Relaxed structures from a DFT study of these cases:
- bulk wurtzite AlN; stress-free
- bulk hcp Zr; stress-free
- a shorted capacitor of wurtzite AlN (0001) between Zr(0001) electrodes; 8 cation planes thick, hcp Zr strained to fit the film, single domain

They can include metastable forms, forms that only their symmetry keeps from distorting, and reference structures, such as a clean host or a free molecule. Many lattices were held, and may come from another functional. Learned potentials proposed many of the starting structures, and made any amorphous part.

A periodic stack of film and electrode (8 Al, 8 N and 4 Zr atoms), relaxed in r2SCAN+rVV10 with its third lattice vector free:
20
Lattice="3.1007 0 0 -1.5503 2.6853 0 0.2205 1.6744 30.267" pbc="T T T"
N 1.613 2.659 1.892
Al 1.613 0.869 2.479
N 1.613 0.869 4.372
Al 1.613 2.659 4.966
N 1.611 2.658 6.857
Al 1.611 0.868 7.451
N 1.612 0.867 9.343
Al 1.612 2.657 9.937
N 1.61 2.658 11.829
Al 1.61 0.868 12.424
N 1.609 0.869 14.316
Al 1.609 2.659 14.912
N 1.61 2.66 16.803
Al 0.059 3.556 17.425
Zr 1.615 2.655 19.884
Zr 0.074 3.564 22.539
Zr 0.259 1.632 25.304
N 1.823 2.534 26.637
Zr 0.283 3.434 27.983
Al -1.27 4.331 30.247
